Relaxed crystal structures

SrLaScHfO6 (Pc), relaxed in r2SCAN:
{"group": "Pn", "cell": {"a": 5.719, "b": 5.806, "c": 8.126, "beta": 90.05}, "sites": [["Sr", "2a", 0.494, 0.2815, 0.25], ["La", "2a", 0.5117, 0.2056, 0.7491], ["Sc", "2a", 0.0016, 0.2528, 0.0003], ["Hf", "2a", 0.0015, 0.2537, 0.4998], ["O", "2a", -0.0741, 0.2213, 0.2518], ["O", "2a", 0.0971, 0.2725, 0.7484], ["O", "2a", 0.2061, 0.5473, 0.0485], ["O", "2a", -0.2174, -0.0355, -0.0413], ["O", "2a", 0.2851, 0.0302, 0.0438], ["O", "2a", -0.2984, 0.4543, -0.0486]]}

SrLaScSiO6 (R3), relaxed in r2SCAN:
{"group": "R3", "cell": {"a": 5.459, "c": 13.318}, "sites": [["Sr", "3a", 0, 0, 0.25], ["La", "3a", 0, 0, 0.7493], ["Sc", "3a", 0, 0, -0.0004], ["Si", "3a", 0, 0, 0.5], ["O", "9b", 0.2123, 0.3575, 0.0887], ["O", "9b", -0.2044, -0.3573, -0.089]]}

SrLaScGeO6 (R3), relaxed in r2SCAN:
{"group": "R3", "cell": {"a": 5.578, "c": 13.516}, "sites": [["Sr", "3a", 0, 0, 0.25], ["La", "3a", 0, 0, 0.7479], ["Sc", "3a", 0, 0, -0.0012], ["Ge", "3a", 0, 0, 0.4997], ["O", "9b", 0.2327, 0.35, 0.0859], ["O", "9b", -0.2199, -0.3497, -0.0868]]}

Sr2La2Sc2GeSiO12 (R3), relaxed in r2SCAN:
{"group": "R3", "cell": {"a": 5.519, "c": 26.841}, "sites": [["Sr", "3a", 0, 0, 0.125], ["Sr", "3a", 0, 0, 0.6241], ["La", "3a", 0, 0, 0.3733], ["La", "3a", 0, 0, 0.8742], ["Sc", "3a", 0, 0, -0.0025], ["Sc", "3a", 0, 0, 0.5007], ["Si", "3a", 0, 0, 0.2494], ["Ge", "3a", 0, 0, 0.7495], ["O", "9b", -0.2251, -0.3484, 0.0421], ["O", "9b", 0.2138, 0.3591, -0.0454], ["O", "9b", -0.2231, -0.3595, 0.5442], ["O", "9b", 0.2128, 0.3483, 0.4567]]}

SrNdScGeO6 (Pc), relaxed in r2SCAN:
{"group": "Pn", "cell": {"a": 5.534, "b": 5.555, "c": 7.815, "beta": 89.74}, "sites": [["Sr", "2a", 0.496, 0.2689, 0.25], ["Nd", "2a", 0.5098, 0.2127, 0.751], ["Sc", "2a", -0.0002, 0.2555, 0.0008], ["Ge", "2a", -0.0005, 0.252, 0.5007], ["O", "2a", -0.0568, 0.2325, 0.2621], ["O", "2a", 0.0779, 0.2582, 0.7386], ["O", "2a", 0.2281, 0.5455, 0.04], ["O", "2a", -0.2433, -0.0289, -0.0314], ["O", "2a", 0.2795, 0.0103, 0.035], ["O", "2a", -0.2987, 0.4772, -0.0385]]}

Sr3La3Sc3Ge2SiO18 (P3), relaxed in r2SCAN:
{"group": "P3", "cell": {"a": 5.539, "c": 13.454}, "sites": [["Sr", "1a", 0, 0, 0.25], ["Sr", "1c", "2/3", "1/3", 0.5801], ["Sr", "1b", "1/3", "2/3", 0.9128], ["La", "1a", 0, 0, 0.743], ["La", "1c", "2/3", "1/3", 0.081], ["La", "1b", "1/3", "2/3", 0.4135], ["Sc", "1a", 0, 0, -0.0038], ["Sc", "1c", "2/3", "1/3", 0.3342], ["Sc", "1b", "1/3", "2/3", 0.6594], ["Si", "1a", 0, 0, 0.4972], ["Ge", "1c", "2/3", "1/3", 0.8296], ["Ge", "1b", "1/3", "2/3", 0.1653], ["O", "3d", 0.2297, 0.3493, 0.0847], ["O", "3d", 0.8913, 0.6933, 0.4204], ["O", "3d", 0.5604, 0.0153, 0.7481], ["O", "3d", -0.2169, -0.349, -0.0901], ["O", "3d", 0.4518, -0.0153, 0.2466], ["O", "3d", 0.1181, 0.3071, 0.5741]]}
